Relaxed structures: Pbam Ti9Se2(010) on P63/mmc Ru(10-10)

4 cells of Ti9Se2(010) on 8 of Ru(10-10), with [001] along [2-42-3]; the film is strained by −0.1% and −2.2% in the plane and +1.1% along its normal. The learned potential PET-MAD placed the film on the substrate, for up to three pairs of terminations. DFT then relaxed up to 6 Å on each side of the interface, with the rest of the substrate held and the rest of the film rigid, and the same atoms of each slab alone.

The interface (80 Ru, 16 Se and 72 Ti atoms), relaxed in r2SCAN+rVV10:
168
Lattice="5.3983 4.2669 0 -10.7966 8.5338 0 0 0 40.32" pbc="T T F"
Ru -2.698 3.196 7.408
Ru 0.001 3.196 7.408
Ru 2.7 3.196 7.408
Ru -8.096 7.463 7.408
Ru -5.397 7.463 7.408
Ru -2.698 7.463 7.408
Ru 0.001 7.463 7.408
Ru -5.397 11.73 7.408
Ru -4.047 5.33 8.07
Ru -1.348 5.33 8.07
Ru 1.352 5.33 8.07
Ru 4.051 5.33 8.07
Ru -9.445 9.597 8.07
Ru -6.746 9.597 8.07
Ru -4.047 9.597 8.07
Ru -1.348 9.597 8.07
Ru -1.35 3.199 9.593
Ru 1.349 3.199 9.593
Ru 4.048 3.199 9.593
Ru -6.749 7.466 9.593
Ru -4.049 7.466 9.593
Ru -1.35 7.466 9.593
Ru 1.349 7.466 9.593
Ru -4.05 11.732 9.593
Ru 0 1.065 10.363
Ru -5.399 5.332 10.363
Ru -2.699 5.332 10.363
Ru 0 5.332 10.363
Ru 2.699 5.332 10.363
Ru -8.098 9.598 10.363
Ru -5.399 9.598 10.363
Ru -2.699 9.598 10.363
Ru -2.7 3.2 11.947
Ru -0.001 3.2 11.947
Ru 2.698 3.2 11.947
Ru -8.098 7.466 11.947
Ru -5.399 7.466 11.947
Ru -2.7 7.466 11.947
Ru -0.001 7.466 11.947
Ru -5.399 11.733 11.947
Ru -1.34 1.062 12.715
Ru 1.344 1.073 12.723
Ru -4.054 5.328 12.732
Ru -1.347 5.332 12.698
Ru 1.355 5.331 12.728
Ru -6.749 9.607 12.719
Ru -4.05 9.601 12.707
Ru -1.358 9.596 12.704
Ru -1.341 3.185 14.275
Ru 1.34 3.195 14.317
Ru 1.336 7.448 14.31
Ru -6.754 7.478 14.265
Ru -4.043 7.479 14.286
Ru -1.352 7.469 14.281
Ru -6.727 11.746 14.305
Ru -4.067 11.738 14.279
Ru -5.394 5.338 15.016
Ru -2.72 5.322 14.986
Ru -0.021 5.317 15.031
Ru 2.707 5.319 15.015
Ru -8.107 9.607 15.041
Ru -5.393 9.602 15.029
Ru -2.68 9.609 15.006
Ru 0.008 1.073 15.11
Ru -2.676 3.167 16.548
Ru -8.094 7.449 16.536
Ru 2.703 3.191 16.579
Ru -5.407 7.473 16.571
Ru -2.701 7.496 16.575
Ru -0.017 7.493 16.608
Ru -5.385 11.728 16.609
Ru -0.027 3.168 16.727
Ru -1.392 5.362 17.237
Ru -4.049 5.341 17.263
Ru 1.334 5.302 17.284
Ru -6.713 9.583 17.317
Ru -6.741 5.408 17.439
Ru -3.979 9.55 17.375
Ru 1.368 1.105 17.451
Ru 3.96 5.316 17.471
Ti 2.016 6.925 19.033
Ti -7.509 7.714 19.015
Ti -4.633 7.276 19.065
Ti 1.854 3.791 19.16
Se -0.534 7.367 19.194
Ti -0.622 4.763 19.312
Se -10.073 8.245 19.323
Se -3.111 5.199 19.449
Ti -4.907 10.034 19.408
Se -7.363 10.415 19.453
Ti -0.639 1.965 19.553
Ti -2.242 9.264 19.637
Ti 4.283 3.674 21.023
Ti -5.044 4.78 20.986
Ti 1.623 1.385 21.052
Ti -2.337 6.876 21.068
Ti 0.358 6.265 21.51
Ti -2.301 3.907 21.569
Ti -6.424 9.296 21.63
Ti -3.642 11.4 21.584
Ti -6.529 6.766 21.818
Ti 0.299 3.62 21.874
Ti 2.734 5.605 21.927
Ti -3.938 8.795 21.912
Ti -0.248 1.166 23.034
Ti -1.525 8.642 23.03
Ti 2.549 3.181 23.105
Ti -4.238 6.436 23.116
Ti -4.232 3.649 23.429
Ti -1.524 5.768 23.422
Ti -8.297 8.947 23.447
Ti -5.586 11.115 23.412
Ti -1.684 3.128 24.338
Ti 1.015 5.262 24.338
Ti -5.733 8.462 24.338
Ti -3.034 10.595 24.338
Se -3.244 5.17 25.24
Se -0.544 7.303 25.24
Se -9.992 8.37 25.24
Se -7.292 10.503 25.24
Ti 0.946 2.48 25.421
Ti 3.645 4.614 25.421
Ti -5.802 5.681 25.421
Ti -3.103 7.814 25.421
Ti -3.778 3.009 26.686
Ti -1.079 5.142 26.686
Ti -7.827 8.342 26.686
Ti -5.127 10.476 26.686
Se -1.22 2.503 26.869
Se 1.48 4.636 26.869
Se -5.268 7.836 26.869
Se -2.569 9.97 26.869
Ti 0.34 0.467 27.767
Ti 3.04 2.601 27.767
Ti -3.708 5.801 27.767
Ti -1.009 7.934 27.767
Ti 0.475 3.123 28.683
Ti 3.174 5.257 28.683
Ti -6.273 6.324 28.683
Ti -3.574 8.457 28.683
Ti -2.199 3.783 29.026
Ti 0.5 5.917 29.026
Ti -6.248 9.117 29.026
Ti -3.548 11.25 29.026
Ti -4.662 4.204 29.99
Ti -1.963 6.337 29.99
Ti -8.711 9.537 29.99
Ti -6.012 11.671 29.99
Ti -0.406 1.447 30.752
Ti 2.293 3.58 30.752
Ti -4.455 6.781 30.752
Ti -1.756 8.914 30.752
Ti -0.397 4.258 31.101
Ti 2.302 6.392 31.101
Ti -7.145 7.458 31.101
Ti -4.446 9.592 31.101
Ti -2.939 4.787 32.067
Ti -0.24 6.92 32.067
Ti -9.687 7.987 32.067
Ti -6.988 10.121 32.067
Ti 1.172 2.222 32.806
Ti 3.871 4.355 32.806
Ti -5.576 5.422 32.806
Ti -2.877 7.555 32.806
Se -1.387 2.717 32.955
Se 1.312 4.851 32.955
Se -5.436 8.051 32.955
Se -2.736 10.184 32.955

The strained slab of Pbam Ti9Se2(010) alone (16 Se and 72 Ti atoms), relaxed in r2SCAN+rVV10:
88
Lattice="5.3983 4.2669 0 -10.7966 8.5338 0 0 0 26.88" pbc="T T F"
Se -3.315 5.28 6.459
Se -0.625 7.409 6.459
Se -10.069 8.477 6.463
Se -7.367 10.611 6.457
Ti -0.759 4.779 6.718
Ti 1.927 6.931 6.686
Ti -7.512 7.983 6.717
Ti -4.817 10.127 6.696
Ti -0.877 1.999 7.431
Ti 1.895 4.191 7.421
Ti -4.863 7.382 7.426
Ti -2.216 9.475 7.431
Ti 1.71 1.503 8.354
Ti 4.406 3.631 8.37
Ti -5.041 4.705 8.352
Ti -2.337 6.83 8.372
Ti -2.328 3.979 8.749
Ti 0.377 6.119 8.743
Ti -6.374 9.316 8.746
Ti -9.074 7.182 8.752
Ti 0.177 3.528 9.458
Ti -6.571 6.726 9.474
Ti -3.882 8.867 9.531
Ti 2.862 5.671 9.55
Ti -0.077 1.032 10.43
Ti 2.594 3.145 10.437
Ti -4.149 6.348 10.435
Ti -1.432 8.497 10.432
Ti -4.146 3.538 10.781
Ti -1.454 5.682 10.778
Ti -8.195 8.874 10.78
Ti -5.504 11.014 10.779
Ti -1.604 3.041 11.727
Ti 1.095 5.175 11.727
Ti -5.653 8.375 11.727
Ti -2.954 10.508 11.727
Se -3.163 5.083 12.628
Se -0.464 7.217 12.628
Se -9.911 8.283 12.628
Se -7.212 10.417 12.628
Ti 1.026 2.394 12.809
Ti 3.725 4.527 12.809
Ti -5.722 5.594 12.809
Ti -3.023 7.728 12.809
Ti -3.698 2.922 14.075
Ti -0.999 5.056 14.075
Ti -7.746 8.256 14.075
Ti -5.047 10.389 14.075
Se -1.139 2.416 14.257
Se 1.56 4.55 14.257
Se -5.188 7.75 14.257
Se -2.489 9.883 14.257
Ti 0.42 0.381 15.155
Ti 3.12 2.514 15.155
Ti -3.628 5.714 15.155
Ti -0.929 7.848 15.155
Ti 0.555 3.037 16.071
Ti 3.254 5.17 16.071
Ti -6.193 6.237 16.071
Ti -3.494 8.371 16.071
Ti -2.119 3.696 16.415
Ti 0.58 5.83 16.415
Ti -6.167 9.03 16.415
Ti -3.468 11.164 16.415
Ti -4.582 4.117 17.379
Ti -1.883 6.25 17.379
Ti -8.631 9.451 17.379
Ti -5.932 11.584 17.379
Ti -0.326 1.36 18.14
Ti 2.373 3.494 18.14
Ti -4.375 6.694 18.14
Ti -1.676 8.828 18.14
Ti -0.317 4.172 18.49
Ti 2.382 6.305 18.49
Ti -7.065 7.372 18.49
Ti -4.366 9.505 18.49
Ti -2.859 4.7 19.456
Ti -0.16 6.834 19.456
Ti -9.607 7.901 19.456
Ti -6.908 10.034 19.456
Ti 1.252 2.135 20.195
Ti 3.951 4.269 20.195
Ti -5.496 5.335 20.195
Ti -2.797 7.469 20.195
Se -1.307 2.631 20.344
Se 1.392 4.764 20.344
Se -5.356 7.964 20.344
Se -2.656 10.098 20.344
